Relaxed structures: SrFI on CdPSe3

In the stack, the two sheets are strained by up to about 3% to share a cell.

The stack (Cd14F30I30P14Se42Sr30), relaxed in r2SCAN+rVV10:
160
Lattice="17.3113 0 0 8.3996 15.137 0 0 0 27.3125" pbc="T T F"
Se 5.849 0.027 7.013
Se 9.389 0.792 7.012
Se 13.153 1.335 7.008
Se 16.947 2.188 7.004
Se 3.178 2.952 7.015
Se 6.936 3.494 7.017
Se 10.724 4.355 7.01
Se 14.265 5.118 7.011
Se 18.033 5.653 7.009
Se 4.507 6.516 7.008
Se 8.049 7.279 7.019
Se 11.811 7.819 7.016
Se 15.59 8.683 7.005
Se 19.136 9.443 7.008
Se 5.598 9.98 7.014
Se 9.374 10.842 7.013
Se 12.916 11.605 7.017
Se 16.684 12.148 7.017
Se 20.465 13.001 7.003
Se 24.009 13.767 7.008
Se 10.466 14.308 7.018
P 18.49 3.602 7.645
P 17.139 10.092 7.644
P 22.01 14.418 7.638
P 7.394 1.442 7.652
P 12.269 5.767 7.652
P 6.051 7.928 7.652
P 10.92 12.255 7.654
Cd 3.701 0.723 8.725
Cd 14.791 2.882 8.712
Cd 8.575 5.046 8.721
Cd 19.662 7.206 8.712
Cd 13.446 9.37 8.723
Cd 7.226 11.534 8.722
Cd 18.321 13.694 8.72
Cd 17.309 0.001 8.826
Cd 11.09 2.162 8.831
Cd 4.87 4.327 8.834
Cd 15.958 6.489 8.824
Cd 9.744 8.65 8.837
Cd 20.832 10.814 8.825
Cd 14.616 12.973 8.835
P 7.397 1.443 9.91
P 18.486 3.604 9.901
P 12.272 5.767 9.912
P 6.045 7.931 9.911
P 17.141 10.087 9.9
P 10.92 12.253 9.913
P 22.009 14.418 9.889
Se 15.155 0.697 10.519
Se 8.947 2.859 10.537
Se 12.724 3.712 10.545
Se 16.481 4.246 10.513
Se 20.024 5.029 10.541
Se 6.498 5.875 10.549
Se 13.817 7.186 10.548
Se 17.591 8.026 10.513
Se 21.351 8.589 10.52
Se 11.382 10.197 10.538
Se 15.15 10.744 10.55
Se 18.688 11.493 10.547
Se 22.467 12.368 10.524
Se 8.921 12.907 10.548
Se 16.261 14.528 10.543
Se 20.015 15.061 10.54
Se 1.627 1.555 10.555
Se 5.396 2.087 10.554
Se 10.274 6.416 10.55
Se 7.588 9.343 10.565
Se 12.47 13.662 10.555
I 15.601 0.676 14.319
I 11.536 1.69 14.28
I 7.474 2.691 14.294
I 3.428 3.692 14.289
I 16.683 4.721 14.318
I 12.618 5.72 14.289
I 8.564 6.73 14.283
I 4.515 7.727 14.307
I 17.769 8.761 14.312
I 13.702 9.752 14.282
I 9.649 10.766 14.284
I 22.913 11.765 14.31
I 18.854 12.796 14.292
I 14.787 13.789 14.285
I 10.736 14.801 14.281
Sr 12.222 12.279 15.95
Sr 8.965 0.171 15.951
Sr 4.909 1.178 15.951
Sr 18.167 2.187 15.955
Sr 14.105 3.199 15.955
Sr 10.051 4.207 15.951
Sr 5.996 5.214 15.953
Sr 19.252 6.223 15.956
Sr 15.191 7.236 15.955
Sr 11.136 8.243 15.951
Sr 7.083 9.25 15.953
Sr 20.336 10.262 15.956
Sr 16.277 11.273 15.953
Sr 8.17 13.287 15.954
Sr 21.42 14.299 15.954
F 0.313 0.168 17.312
F 6.938 0.673 17.31
F 13.563 1.179 17.31
F 2.882 1.682 17.31
F 9.51 2.187 17.309
F 16.136 2.693 17.311
F 5.452 3.196 17.312
F 12.079 3.701 17.311
F 18.71 4.205 17.311
F 8.024 4.711 17.309
F 14.649 5.216 17.311
F 3.967 5.717 17.311
F 10.594 6.224 17.31
F 17.222 6.73 17.312
F 6.54 7.232 17.311
F 13.165 7.738 17.31
F 19.794 8.242 17.312
F 9.11 8.747 17.309
F 15.735 9.253 17.31
F 22.364 9.755 17.311
F 11.68 10.261 17.309
F 18.308 10.768 17.311
F 7.626 11.269 17.312
F 14.251 11.774 17.309
F 20.879 12.279 17.31
F 10.196 12.783 17.309
F 16.822 13.288 17.309
F 23.45 13.792 17.311
F 12.766 14.296 17.31
F 19.394 14.803 17.31
Sr 15.594 0.675 18.668
Sr 11.537 1.684 18.671
Sr 7.481 2.693 18.669
Sr 3.425 3.702 18.67
Sr 16.679 4.711 18.668
Sr 12.622 5.721 18.67
Sr 8.567 6.73 18.67
Sr 4.511 7.738 18.669
Sr 17.765 8.748 18.669
Sr 13.708 9.757 18.67
Sr 9.652 10.766 18.67
Sr 22.908 11.775 18.668
Sr 18.851 12.785 18.67
Sr 14.794 13.793 18.669
Sr 10.739 14.802 18.67
I 8.966 0.171 20.331
I 4.91 1.18 20.331
I 18.165 2.189 20.331
I 14.108 3.198 20.331
I 10.052 4.207 20.331
I 5.996 5.216 20.331
I 19.25 6.226 20.331
I 15.194 7.235 20.331
I 11.138 8.244 20.331
I 7.082 9.253 20.331
I 20.336 10.262 20.331
I 16.28 11.271 20.331
I 12.224 12.28 20.331
I 8.167 13.29 20.331
I 21.422 14.299 20.33
